Relaxed surfaces of BaBi2O4 (C2/c)

Miller indices refer to the conventional cell with roughly a = 17.6 Å, b = 12.2 Å, c = 12.8 Å, beta = 125.0°. A slab's termination, or an adsorbate's site, needn't be the most stable one. Unless it was free, the lattice is the bulk crystal's, which may come from another functional.

A (10-1) slab (16 Ba, 32 Bi and 64 O atoms), relaxed in r2SCAN:
112
Lattice="12.4684 0 0 0 14.7176 0 0 0 27.6322" pbc="T T F"
O 8.947 2.867 8.028
O 9.755 10.226 8.028
O 6.974 6.672 8.24
O 11.728 14.031 8.24
Ba 11.214 1.745 8.724
Ba 7.489 9.104 8.724
Ba 9.032 5.321 8.829
Ba 9.671 12.68 8.829
Bi 5.189 6.065 8.979
Bi 1.045 13.424 8.979
Bi 7.465 2.041 9.116
Bi 11.237 9.4 9.116
Bi 3.112 2.029 9.215
Bi 3.122 9.387 9.215
Bi 0.715 5.544 9.272
Bi 5.519 12.903 9.272
O 1.345 0.957 9.362
O 4.89 8.316 9.362
O 2.181 4.099 9.479
O 4.053 11.457 9.479
O 6.612 4.122 9.596
O 12.091 11.481 9.596
O 8.946 0.384 9.666
O 9.756 7.743 9.666
O 11.547 4.126 9.784
O 7.156 11.484 9.784
O 2.049 7.357 9.916
O 4.185 14.716 9.916
O 8.148 2.528 11.096
O 5.318 5.909 11.1
O 10.555 9.887 11.096
O 0.917 13.268 11.1
O 3.483 2.228 11.252
O 0.357 5.872 11.338
O 2.751 9.587 11.252
O 5.877 13.231 11.338
O 8.454 5.832 11.391
O 10.249 13.191 11.391
O 11.075 1.74 11.466
O 7.627 9.099 11.466
Bi 9.327 0.628 11.695
Bi 6.918 4.477 11.663
Bi 9.376 7.986 11.695
Bi 11.784 11.836 11.663
Bi 4.966 0.617 11.808
Bi 1.268 7.976 11.808
Bi 11.39 4.02 11.905
Bi 7.312 11.379 11.905
Ba 2.89 4.688 12.072
Ba 3.345 12.047 12.072
Ba 1.158 0.916 12.195
Ba 5.076 8.275 12.195
O 0.665 3.415 12.803
O 5.569 10.774 12.803
O 2.674 7.173 13.042
O 3.56 14.532 13.042
O 3.56 4.231 14.59
O 2.674 11.59 14.59
O 0.665 0.631 14.829
O 5.569 7.99 14.829
Ba 1.158 3.13 15.438
Ba 5.076 10.489 15.438
Ba 3.345 6.717 15.56
Ba 2.89 14.076 15.56
Bi 11.39 0.026 15.728
Bi 7.312 7.385 15.728
Bi 4.966 3.429 15.824
Bi 1.268 10.788 15.824
Bi 9.327 3.419 15.937
Bi 9.376 10.777 15.937
Bi 11.784 6.928 15.969
Bi 6.918 14.286 15.969
O 11.075 2.306 16.166
O 10.249 5.573 16.241
O 7.627 9.665 16.166
O 8.454 12.932 16.241
O 5.877 5.533 16.294
O 0.357 12.891 16.294
O 3.483 1.818 16.38
O 2.751 9.177 16.38
O 8.148 1.518 16.536
O 0.917 5.496 16.532
O 10.555 8.876 16.536
O 5.318 12.855 16.532
O 4.185 4.048 17.717
O 2.049 11.407 17.717
O 7.156 7.279 17.848
O 11.547 14.638 17.848
O 8.946 3.662 17.966
O 12.091 7.283 18.036
O 9.756 11.021 17.966
O 6.612 14.641 18.036
O 4.053 7.306 18.153
O 2.181 14.665 18.153
O 1.345 3.089 18.271
O 4.89 10.448 18.271
Bi 3.112 2.018 18.418
Bi 5.519 5.861 18.36
Bi 3.122 9.376 18.418
Bi 0.715 13.22 18.36
Bi 7.465 2.005 18.516
Bi 11.237 9.364 18.516
Bi 1.045 5.34 18.653
Bi 5.189 12.699 18.653
Ba 9.671 6.084 18.804
Ba 9.032 13.443 18.804
Ba 11.214 2.301 18.908
Ba 7.489 9.66 18.908
O 11.728 4.733 19.393
O 6.974 12.092 19.393
O 8.947 1.179 19.604
O 9.755 8.538 19.604

A (31-2) slab (16 Ba, 32 Bi and 64 O atoms), relaxed in r2SCAN:
112
Lattice="12.6316 0 0 -3.9919 18.8715 0 0 0 27.8441" pbc="T T F"
O 4.438 17.198 8.631
Bi 2.279 16.751 8.749
Bi 4.977 1.951 8.79
O 1.99 18.798 8.869
Bi 3.529 6.29 9.173
Ba 1.655 10.207 9.288
O 4.536 4.195 9.541
O 2.32 12.689 9.538
O 3.462 8.454 9.605
O -0.555 11.256 9.823
Ba -0.144 13.751 9.949
O 3.444 1.381 10.044
Bi 5.289 15.899 10.016
O 6.416 2.388 10.237
O -2.277 15.17 10.191
O 0.752 16.522 10.326
Ba -1.613 17.712 10.305
Ba 8.244 0.468 10.363
O 0.691 0.696 10.532
O 1.944 5.968 10.455
Bi 1.524 2.538 10.643
Bi 6.316 4.616 10.626
O 3.252 15.824 10.602
O 5.034 6.578 10.651
O 0.195 8.771 11.056
Bi 4.747 8.887 11.198
O 5.901 17.36 11.242
Bi -0.039 6.713 11.31
Bi -1.469 10.338 11.391
Bi 3.143 12.764 11.37
O 3.196 10.644 11.52
O -1.786 12.714 12.016
Bi -3.029 14.681 12.001
O 1.253 13.273 12.242
Bi 1.627 16.664 12.242
O 2.664 18.438 12.222
O 9.566 1.633 12.311
Ba 4.86 1.547 12.443
O -0.134 2.762 12.401
Ba 7.694 18.842 12.377
O 2.528 2.743 12.522
O 5.731 4.186 12.529
O -3.14 16.895 12.502
Ba 3.391 5.474 12.745
O -0.241 17.907 12.715
O 3.987 8.087 12.908
O 11.044 7.244 13.04
Bi 10.379 3.319 13.113
O 1.004 6.565 13.1
O -0.388 10.765 13.157
O -1.297 15.062 13.214
Ba 1.709 9.264 13.467
Bi -0.368 12.938 13.565
Bi 8.78 7.278 13.693
O 8.657 9.342 13.723
Bi 7.585 11.348 13.846
Bi -1.755 17.271 13.998
O 1.164 0.405 14.121
Bi 1.041 2.469 14.151
Bi 6.197 15.681 14.279
Ba 8.112 0.483 14.377
O 7.127 13.556 14.63
O 8.818 3.182 14.744
Bi -0.558 6.428 14.731
O 6.217 17.853 14.687
O 11.408 2.503 14.804
O 5.834 1.66 14.936
Ba 6.43 4.273 15.099
O 6.07 10.712 15.129
O 4.091 5.561 15.315
O 7.294 7.004 15.322
O 8.97 11.724 15.342
O 9.955 6.985 15.443
Ba 4.962 8.2 15.401
O 0.255 8.114 15.533
Ba -1.864 9.776 15.467
O 3.165 10.181 15.622
Bi 4.202 11.954 15.602
O 4.576 15.346 15.602
Bi 8.858 13.938 15.843
O 7.615 15.905 15.828
O 2.633 17.975 16.324
Bi 9.86 3.034 16.534
Bi 2.686 15.855 16.474
Bi 7.299 18.281 16.454
Bi 5.074 0.86 16.646
O -0.072 11.258 16.602
O 9.626 0.977 16.788
O 4.788 3.169 17.193
Bi 3.505 5.131 17.218
Bi 8.297 7.209 17.201
O 2.578 12.795 17.242
O 9.131 9.051 17.312
O 7.877 3.779 17.389
Ba 1.577 9.279 17.481
Ba 7.442 10.906 17.539
O 5.077 12.096 17.518
O 3.405 7.359 17.607
O 8.107 13.449 17.653
O 6.377 8.366 17.8
Bi 0.541 12.72 17.828
Ba 5.974 14.867 17.895
O 6.384 17.363 18.021
O 6.359 1.293 18.239
O 5.285 5.552 18.303
O 3.509 15.93 18.307
Ba 4.174 18.412 18.556
Bi 6.292 3.457 18.671
O 3.839 9.821 18.975
Bi 4.845 7.796 19.054
Bi 3.55 11.868 19.095
O 1.391 11.42 19.213

A (20-1) slab (16 Ba, 32 Bi and 64 O atoms), relaxed in r2SCAN:
112
Lattice="12.4684 0 0 -6.2342 10.986 0 0 0 37.5289" pbc="T T F"
Bi 6.9 8.377 8.654
O -4.16 10.085 8.666
Bi 0.927 0.709 9.295
O -4.074 7.369 9.661
O 5.944 10.064 9.869
O 5.512 7.509 10.108
Ba 4.918 5.098 10.635
Bi 9.299 5.581 10.642
O 1.949 0.96 11
Ba -3.262 9.465 11.26
O 7.525 4.856 11.446
O 5.48 2.879 11.583
Bi 5.139 8.833 11.674
O 2.795 4.779 12.095
O -2.722 7.006 12.099
O -2.052 4.415 12.447
Bi 7.278 2.825 12.512
O 6.975 8.96 12.539
Ba 3.31 2.197 12.794
O 4.84 6.781 12.834
Bi -0.646 2.601 13.036
Bi -1.22 6.057 13.514
O -2.593 10.616 13.553
Bi 3.196 5.856 13.741
Ba 7.462 6.571 13.671
O 10.362 1.548 14.081
O 5.938 1.659 14.171
O 7.158 4.027 14.267
O 0.966 1.853 14.372
O -0.339 4.147 14.476
O 4.063 4.16 14.697
Ba -5.022 10.297 14.87
O -2.608 6.219 15
Bi -1.218 10.715 15.049
Bi 3.155 10.761 15.102
Bi 5.641 3.15 15.63
Ba 9.614 3.641 15.736
O 6.973 7.926 15.914
O 4.913 9.983 15.889
Bi 1.081 3.057 16.109
O 4.279 1.376 16.21
O -2.745 9.821 16.454
O 8.993 1.179 16.587
O 2.068 9.577 16.897
Bi 5.205 7.967 16.955
O -0.692 3.092 17.133
O 1.384 1.019 17.154
Ba -3.305 7.359 17.289
Bi 0.725 7.751 17.512
Bi 3.13 0.235 17.954
Bi 7.519 0.228 18.026
O 8.916 4.79 18.029
Ba 11.3 0.72 18.142
O 2.204 6.73 18.535
O 6.637 6.854 18.578
O 5.338 9.162 18.705
O -0.896 6.977 18.824
O 0.403 9.285 18.951
O -4.03 9.409 18.994
Ba -1.169 4.433 19.387
O 8.916 0.363 19.5
Bi 7.519 4.925 19.503
Bi 3.13 4.918 19.575
Bi 6.959 8.388 20.017
Ba 2.929 8.78 20.24
O -0.692 2.061 20.396
O 1.384 4.134 20.374
O 8.302 6.563 20.632
Bi -1.029 8.172 20.574
O 8.993 3.974 20.942
O 3.489 6.318 21.075
O 4.279 3.777 21.319
Bi 1.081 2.097 21.42
O -1.321 6.156 21.64
O 0.739 8.213 21.614
Ba 9.614 1.513 21.793
Bi 5.641 2.004 21.899
Bi 9.389 5.378 22.427
Bi 5.016 5.424 22.48
O 3.626 9.921 22.528
Ba 1.212 5.842 22.659
O 4.063 0.994 22.832
O -0.339 1.006 23.053
O 0.966 3.3 23.157
O 7.158 1.126 23.262
O 5.938 3.495 23.358
O 10.362 3.605 23.448
Bi -3.038 10.283 23.788
Ba 1.228 9.568 23.857
O 3.641 5.523 23.976
Bi 5.014 10.083 24.015
Bi -0.646 2.553 24.493
Ba 3.31 2.957 24.735
O -1.394 9.358 24.694
Bi 7.278 2.329 25.017
O 0.741 7.179 24.99
O 10.416 0.739 25.082
O 2.795 0.375 25.434
O 3.512 9.133 25.429
O 5.48 2.274 25.946
Bi -1.095 7.306 25.855
O 7.525 0.298 26.083
Ba 2.972 6.675 26.269
O 1.949 4.194 26.529
Ba 4.918 0.055 26.894
Bi 3.065 10.558 26.887
O -0.722 8.63 27.421
O -0.29 6.075 27.66
O 2.16 8.77 27.868
Bi 0.927 4.444 28.234
O 2.074 6.054 28.863
Bi 0.666 7.762 28.875
